Relaxed surfaces of ScIn4S7 (C2/m)

Miller indices refer to the conventional cell with roughly a = 12.3 Å, b = 3.7 Å, c = 11.1 Å, beta = 95.8°. A slab's termination, or an adsorbate's site, needn't be the most stable one. Unless it was free, the lattice is the bulk crystal's, which may come from another functional.

A (100) slab (8 In, 14 S and 2 Sc atoms), relaxed in r2SCAN+rVV10:
24
Lattice="3.728 0 0 0 11.4559 0 0 0 27.9904" pbc="T T F"
S 0 6.932 7.423
In 1.864 5.895 9.012
In 0 8.794 8.974
S 0 11.233 9.14
S 0 4.905 10.582
S 1.864 8.263 10.553
Sc 1.864 10.895 10.844
S 1.864 1.796 11.77
In 1.864 4.59 12.436
S 0 10.319 12.709
In 0 1.4 13.478
S 1.864 6.981 13.845
S 0 3.894 14.145
In 1.864 9.475 14.512
S 1.864 0.557 15.282
In 0 6.285 15.554
S 0 9.079 16.22
Sc 0 11.436 17.147
S 0 2.612 17.437
S 1.864 5.97 17.409
S 1.864 11.099 18.85
In 1.864 2.082 19.017
In 0 4.98 18.978
S 1.864 3.943 20.568

A (10-2) slab (16 In, 28 S and 4 Sc atoms), relaxed in r2SCAN+rVV10 with the first 12 atoms held:
48
Lattice="3.728 0 0 0 26.6527 0 0 0 25.8445" pbc="T T F"
S 0 0.006 12.831
S 0 3.987 12.891
In 1.864 17.024 12.906
S 0 22.821 12.867
In 1.864 5.811 12.953
S 0 7.645 12.952
In 1.864 9.478 12.952
S 0 11.303 13.013
S 0 19.121 13.037
Sc 1.864 20.971 12.952
In 1.864 24.918 12.998
S 0 15.283 13.073
S 2.43 3.701 6.582
S 2.43 6.99 6.692
Sc 0.61 5.349 7.215
S 0.218 10.711 7.186
S 0.202 26.59 7.494
In 2.066 1.499 7.569
In 2.081 9.203 7.693
S 0.978 5.384 9.674
In 0.114 11.397 9.838
S 1.953 13.266 9.89
In 0.005 22.258 10.003
S 1.959 1.739 10.111
S 1.983 9.589 10.2
S 1.917 24.846 10.309
Sc 0.04 26.468 10.26
In 0.056 15.107 10.356
S 1.905 16.892 10.406
In 2.916 3.938 10.535
S 1.869 20.542 10.588
Sc 1.863 14.644 14.945
In 0.01 11.176 15.531
S 1.855 17.032 15.548
In 3.665 3.88 15.624
S 1.79 5.581 15.587
S 1.83 20.771 15.612
S 1.859 24.946 15.59
In 3.705 18.967 15.672
In 0.002 0.136 15.923
S 1.864 1.971 15.921
S 1.874 9.679 15.885
S 0.001 13.56 16.232
In 1.785 20.695 18.165
In 1.908 24.596 18.175
S 3.708 19.039 18.296
S 0.08 26.173 18.527
S 2.9 22.603 19.095

A (203) slab (16 In, 28 S and 4 Sc atoms), relaxed in r2SCAN+rVV10 with the first 17 atoms held:
48
Lattice="3.728 0 0 -1.864 22.9528 0 0 0 27.3093" pbc="T T F"
In 1.864 20.734 11.995
In 0 4.342 12.079
Sc 0 17.497 12.136
In 1.864 7.7 12.194
In 1.864 14.261 12.278
S 1.864 5.334 13.611
S 0 15.393 13.61
S 1.864 18.625 13.606
S 0 8.749 13.699
S 0 2.105 13.787
S 1.864 12.164 13.786
S 0 21.825 13.791
In 1.864 3.237 15.119
In 1.864 9.797 15.203
Sc 0 0 15.261
In 0 13.155 15.318
In 0 19.716 15.402
S 0.001 20.755 7.188
S 1.864 14.193 7.551
S 0.001 1.583 7.745
S 0 10.801 7.725
In 1.865 21.996 7.965
Sc 1.864 12.069 8.925
In 0 15.173 8.931
In 1.865 1.476 9.482
In 0 9.28 9.642
S 1.864 3.745 10.488
S 0 6.937 10.506
S 1.865 22.842 10.535
S 0 13.173 10.579
S 1.864 16.384 10.664
S 0 19.591 10.736
S 1.864 10.263 10.928
S 1.864 7.237 16.462
S 1.864 1.11 16.711
S 0.002 17.563 16.71
S 1.864 20.865 16.696
S 0 4.32 16.813
S 0 10.561 16.888
S 1.865 13.781 16.896
In 0 8.221 17.749
In 1.872 16.066 17.916
In 0 2.33 18.482
Sc 1.864 5.436 18.466
In 0.008 18.785 19.218
S 0.009 16.048 19.606
S 0 6.704 19.666
S 1.864 3.335 19.855

A (001) slab (4 In, 7 S and 1 Sc atoms), relaxed in r2SCAN+rVV10 with the first 4 atoms held:
12
Lattice="3.728 0 0 -1.864 6.2866 0 0 0 24.5495" pbc="T T F"
S 1.864 3.809 10.692
S 0 1.094 12.449
In 1.864 2.739 13.043
S 0 4.578 14.059
S 0 3.676 7.456
In 1.864 5.116 8.38
S 1.864 0.62 8.917
In 0 2.311 9.658
Sc 1.864 6.273 14.83
S 1.864 1.693 15.516
In 0 3.625 16.468
S 1.864 5.168 17.156
